Relaxed surfaces of HfTaC2 (R-3m)

Miller indices refer to the conventional cell with roughly a = 3.2 Å, c = 15.7 Å. A slab's termination, or an adsorbate's site, needn't be the most stable one. Unless it was free, the lattice is the bulk crystal's, which may come from another functional.

A (10-14) slab (8 C, 4 Hf and 4 Ta atoms), relaxed in r2SCAN:
16
Lattice="3.2086 0 0 0 6.4336 0 0 0 21.8732" pbc="T T F"
C 0 3.306 7.497
C 0 6.407 7.523
Hf 1.604 1.631 7.586
Ta 1.604 4.858 7.687
C 1.604 4.876 9.736
C 1.604 1.595 9.773
Hf 0 3.206 9.842
Ta 0 0.05 9.851
Ta 1.604 1.583 12.022
Hf 1.604 4.86 12.032
C 0 0.038 12.1
C 0 3.19 12.137
Ta 0 3.208 14.187
Hf 0 0.002 14.288
C 1.604 1.66 14.351
C 1.604 4.76 14.376

A (10-14) slab with N added as an adsorbate (16 C, 8 Hf, 1 N and 8 Ta atoms), relaxed in r2SCAN with the first 16 atoms held:
33
Lattice="6.4172 0 0 0 6.4336 0 0 0 21.8732" pbc="T T F"
C 0 3.306 6.247
C 3.209 3.306 6.247
Hf 1.604 1.631 6.336
Hf 4.813 1.631 6.336
C 0 6.407 6.273
C 3.209 6.407 6.273
Ta 1.604 4.858 6.437
Ta 4.813 4.858 6.437
C 1.604 1.595 8.523
C 4.813 1.595 8.523
C 1.604 4.876 8.486
C 4.813 4.876 8.486
Ta 0 0.05 8.601
Ta 3.209 0.05 8.601
Hf 0 3.206 8.592
Hf 3.209 3.206 8.592
C 0.004 0.039 10.822
C 3.205 0.039 10.822
Ta 1.604 1.614 10.815
Ta 4.813 1.606 10.752
Hf 1.604 4.84 10.791
Hf 4.813 4.847 10.768
C 3.221 3.198 10.87
C 6.405 3.198 10.87
Hf 3.239 0.058 12.995
Hf 6.387 0.058 12.995
C 1.604 1.587 13.021
Ta 3.257 3.213 12.985
Ta 6.368 3.213 12.985
C 4.813 1.694 13.117
C 4.813 4.768 13.139
C 1.604 4.842 13.21
N 1.604 3.874 14.175

A (10-14) slab with N added as an adsorbate (16 C, 8 Hf, 1 N and 8 Ta atoms), relaxed in r2SCAN with the first 16 atoms held:
33
Lattice="6.4172 0 0 0 6.4336 0 0 0 21.8732" pbc="T T F"
C 0 3.306 6.247
C 3.209 3.306 6.247
Hf 1.604 1.631 6.336
Hf 4.813 1.631 6.336
C 0 6.407 6.273
C 3.209 6.407 6.273
Ta 1.604 4.858 6.437
Ta 4.813 4.858 6.437
C 1.604 1.595 8.523
C 4.813 1.595 8.523
C 1.604 4.876 8.486
C 4.813 4.876 8.486
Ta 0 0.05 8.601
Ta 3.209 0.05 8.601
Hf 0 3.206 8.592
Hf 3.209 3.206 8.592
Ta 1.604 1.58 10.73
Ta 4.813 1.579 10.785
Hf 1.604 4.865 10.804
Hf 4.813 4.865 10.772
C 3.213 0.046 10.852
C 6.413 0.046 10.852
C 0.006 3.183 10.876
C 3.203 3.183 10.876
Ta 3.227 3.249 12.933
Ta 6.4 3.249 12.933
Hf 3.228 0.001 13.112
Hf 6.398 0.001 13.112
C 4.813 1.659 13.103
C 1.605 4.683 13.056
C 4.813 4.763 13.153
C 1.605 1.753 13.498
N 1.605 0.706 14.328

A (10-14) slab with N added as an adsorbate (16 C, 8 Hf, 1 N and 8 Ta atoms), relaxed in r2SCAN with the first 16 atoms held:
33
Lattice="6.4172 0 0 0 6.4336 0 0 0 21.8732" pbc="T T F"
C 0 3.306 6.247
C 3.209 3.306 6.247
Hf 1.604 1.631 6.336
Hf 4.813 1.631 6.336
C 0 6.407 6.273
C 3.209 6.407 6.273
Ta 1.604 4.858 6.437
Ta 4.813 4.858 6.437
C 1.604 1.595 8.523
C 4.813 1.595 8.523
C 1.604 4.876 8.486
C 4.813 4.876 8.486
Ta 0 0.05 8.601
Ta 3.209 0.05 8.601
Hf 0 3.206 8.592
Hf 3.209 3.206 8.592
Ta 4.832 1.592 10.741
C 3.213 0.048 10.83
C 6.411 0.043 10.848
Ta 1.59 1.602 10.824
Hf 4.821 4.85 10.782
Hf 1.592 4.862 10.766
C 3.209 3.19 10.869
C 6.411 3.199 10.881
Ta 3.153 3.221 12.923
C 1.686 1.665 13.012
Ta 0 3.264 13.013
Hf 3.176 6.41 13.015
C 4.817 4.769 13.146
Hf 6.411 6.421 13.101
C 1.586 4.763 13.153
C 4.707 1.677 13.411
N 5.768 1.711 14.253

A (10-14) slab (16 C, 8 Hf and 8 Ta atoms), relaxed in r2SCAN with the first 16 atoms held:
32
Lattice="6.4172 0 0 0 6.4336 0 0 0 21.8732" pbc="T T F"
C 0 3.306 6.247
C 3.209 3.306 6.247
Hf 1.604 1.631 6.336
Hf 4.813 1.631 6.336
C 0 6.407 6.273
C 3.209 6.407 6.273
Ta 1.604 4.858 6.437
Ta 4.813 4.858 6.437
C 1.604 1.595 8.523
C 4.813 1.595 8.523
C 1.604 4.876 8.486
C 4.813 4.876 8.486
Ta 0 0.05 8.601
Ta 3.209 0.05 8.601
Hf 0 3.206 8.592
Hf 3.209 3.206 8.592
Ta 1.604 1.582 10.771
Ta 4.813 1.582 10.771
Hf 1.604 4.86 10.782
Hf 4.813 4.86 10.782
C 0 0.037 10.853
C 3.208 0.037 10.853
C 0 3.189 10.89
C 3.208 3.189 10.89
Ta 0 3.207 12.94
Ta 3.208 3.207 12.94
Hf 0 0.002 13.039
Hf 3.209 0.002 13.039
C 1.604 1.661 13.107
C 4.813 1.661 13.107
C 1.604 4.759 13.13
C 4.813 4.759 13.13
